Relaxed surfaces of WIr2Os (P2/m)

Miller indices refer to the conventional cell with roughly a = 4.8 Å, b = 2.7 Å, c = 8.8 Å, beta = 90.1°. A slab's termination, or an adsorbate's site, needn't be the most stable one. Unless it was free, the lattice is the bulk crystal's, which may come from another functional.

A (001) slab (4 Ir, 2 Os and 2 W atoms), relaxed in RPBE:
8
Lattice="2.7749 0 0 0 4.8421 0 0 0 21.4512" pbc="T T F"
Ir 0 4.107 7.425
Os 1.387 1.595 7.477
W 0 0.803 9.539
Ir 1.387 3.265 9.645
Ir 1.387 1.577 11.806
W 0 4.039 11.912
Ir 0 0.735 14.026
Os 1.387 3.247 13.974

A (001) slab with N added as an adsorbate (16 Ir, 1 N, 8 Os and 8 W atoms), relaxed in RPBE with the first 16 atoms held:
33
Lattice="5.5499 4.8421 0 -5.5499 4.8421 0 0 0 21.4512" pbc="T T F"
Os -1.387 1.595 6.227
Os 1.387 1.595 6.227
Ir -2.775 4.107 6.175
Ir 0 4.107 6.175
Ir 2.775 4.107 6.175
Os -1.387 6.437 6.227
Os 1.387 6.437 6.227
Ir 0 8.949 6.175
W 0 0.803 8.289
W -2.775 5.645 8.289
W 0 5.645 8.289
W 2.775 5.645 8.289
Ir -1.387 3.265 8.395
Ir 1.387 3.265 8.395
Ir -1.387 8.107 8.395
Ir 1.387 8.107 8.395
Ir -1.378 1.588 10.549
Ir 1.378 1.588 10.549
W -2.764 4.061 10.647
W 2.764 4.062 10.647
Ir -1.396 6.431 10.563
Ir 1.396 6.431 10.563
W 0 8.863 10.649
W 0 4.031 10.658
Os -1.418 8.074 12.718
Os 1.417 8.074 12.719
Ir 0 0.659 12.783
Os -1.426 3.163 12.783
Os 1.427 3.162 12.782
Ir -2.832 5.629 12.776
Ir 2.832 5.63 12.777
Ir 0 5.661 12.813
N 0.001 3.961 13.855

A (001) slab with N added as an adsorbate (16 Ir, 1 N, 8 Os and 8 W atoms), relaxed in RPBE with the first 16 atoms held:
33
Lattice="5.5499 4.8421 0 -5.5499 4.8421 0 0 0 21.4512" pbc="T T F"
Os -1.387 1.595 6.227
Os 1.387 1.595 6.227
Ir -2.775 4.107 6.175
Ir 0 4.107 6.175
Ir 2.775 4.107 6.175
Os -1.387 6.437 6.227
Os 1.387 6.437 6.227
Ir 0 8.949 6.175
W 0 0.803 8.289
W -2.775 5.645 8.289
W 0 5.645 8.289
W 2.775 5.645 8.289
Ir -1.387 3.265 8.395
Ir 1.387 3.265 8.395
Ir -1.387 8.107 8.395
Ir 1.387 8.107 8.395
Ir 1.387 1.584 10.486
Ir -1.38 1.569 10.569
Ir -1.395 6.411 10.569
Ir 1.387 6.409 10.557
W -2.781 4.048 10.671
W 0.011 4.015 10.669
W 2.764 4.015 10.669
W 0.006 8.89 10.671
Os -1.433 3.277 12.717
Os 1.387 8.002 12.723
Os -1.342 8.119 12.717
Ir -0.093 0.757 12.848
Ir -2.682 5.599 12.848
Ir 0.019 5.579 12.784
Ir 2.756 5.58 12.784
Os 1.387 3.298 12.863
N 1.388 1.617 13.85

A (001) slab with O added as an adsorbate (16 Ir, 1 O, 8 Os and 8 W atoms), relaxed in RPBE with the first 16 atoms held:
33
Lattice="5.5499 4.8421 0 -5.5499 4.8421 0 0 0 21.4512" pbc="T T F"
Os -1.387 1.595 6.227
Os 1.387 1.595 6.227
Ir -2.775 4.107 6.175
Ir 0 4.107 6.175
Ir 2.775 4.107 6.175
Os -1.387 6.437 6.227
Os 1.387 6.437 6.227
Ir 0 8.949 6.175
W 0 0.803 8.289
W -2.775 5.645 8.289
W 0 5.645 8.289
W 2.775 5.645 8.289
Ir -1.387 3.265 8.395
Ir 1.387 3.265 8.395
Ir -1.387 8.107 8.395
Ir 1.387 8.107 8.395
Ir -1.377 1.588 10.537
Ir 1.378 1.587 10.537
Ir -1.396 6.427 10.563
Ir 1.397 6.427 10.563
W 0 8.872 10.645
W 0 4.032 10.667
W -2.753 4.054 10.656
W 2.754 4.055 10.656
Os -1.426 8.073 12.71
Os 1.426 8.072 12.711
Ir 0 0.665 12.779
Os -1.429 3.162 12.789
Os 1.431 3.161 12.788
Ir -2.816 5.629 12.777
Ir 2.816 5.629 12.777
Ir 0 5.667 12.796
O 0.002 3.94 13.994

A (001) slab with O added as an adsorbate (16 Ir, 1 O, 8 Os and 8 W atoms), relaxed in RPBE with the first 16 atoms held:
33
Lattice="5.5499 4.8421 0 -5.5499 4.8421 0 0 0 21.4512" pbc="T T F"
Os -1.387 1.595 6.227
Os 1.387 1.595 6.227
Ir -2.775 4.107 6.175
Ir 0 4.107 6.175
Ir 2.775 4.107 6.175
Os -1.387 6.437 6.227
Os 1.387 6.437 6.227
Ir 0 8.949 6.175
W 0 0.803 8.289
W -2.775 5.645 8.289
W 0 5.645 8.289
W 2.775 5.645 8.289
Ir -1.387 3.265 8.395
Ir 1.387 3.265 8.395
Ir -1.387 8.107 8.395
Ir 1.387 8.107 8.395
Ir 1.387 1.579 10.494
Ir -1.378 1.565 10.57
Ir -1.397 6.407 10.57
Ir 1.387 6.415 10.561
W 0.018 4.013 10.673
W 2.756 4.013 10.673
W -2.778 4.053 10.67
W 0.003 8.895 10.67
Os -1.426 3.275 12.714
Os 1.387 8.038 12.722
Os -1.349 8.117 12.714
Ir -0.1 0.746 12.845
Ir -2.675 5.588 12.845
Ir 0.023 5.573 12.78
Ir 2.752 5.573 12.78
Os 1.387 3.325 12.866
O 1.387 1.661 13.979
